Relaxed crystal structures

NaCoF3 (Cmcm), relaxed in r2SCAN+U:
{"group": "Cmcm", "cell": {"a": 3.065, "b": 9.933, "c": 7.48}, "sites": [["Na", "4c", 0, 0.253, 0.25], ["Co", "4a", 0, 0, 0], ["F", "4c", 0, 0.9226, 0.25], ["F", "8f", 0, 0.3695, 0.5611]]}

CoF3 (Pnma), relaxed in r2SCAN+U:
{"group": "Pnma", "cell": {"a": 5.327, "b": 7.377, "c": 5.019}, "sites": [["Co", "4b", 0, 0, 0.5], ["F", "4c", 0.4768, 0.25, 0.1036], ["F", "8d", 0.3037, 0.0523, 0.7049]]}

CoF3 (P21/c), relaxed in r2SCAN+U:
{"group": "P2_1/c", "cell": {"a": 7.366, "b": 5.063, "c": 5.299, "beta": 89.45}, "sites": [["Co", "2c", 0, 0.5, 0], ["Co", "2d", 0.5, 0.5, 0], ["F", "4e", 0.2501, 0.105, 0.4771], ["F", "4e", 0.0526, 0.7081, 0.3016], ["F", "4e", 0.4491, 0.6914, 0.2894]]}
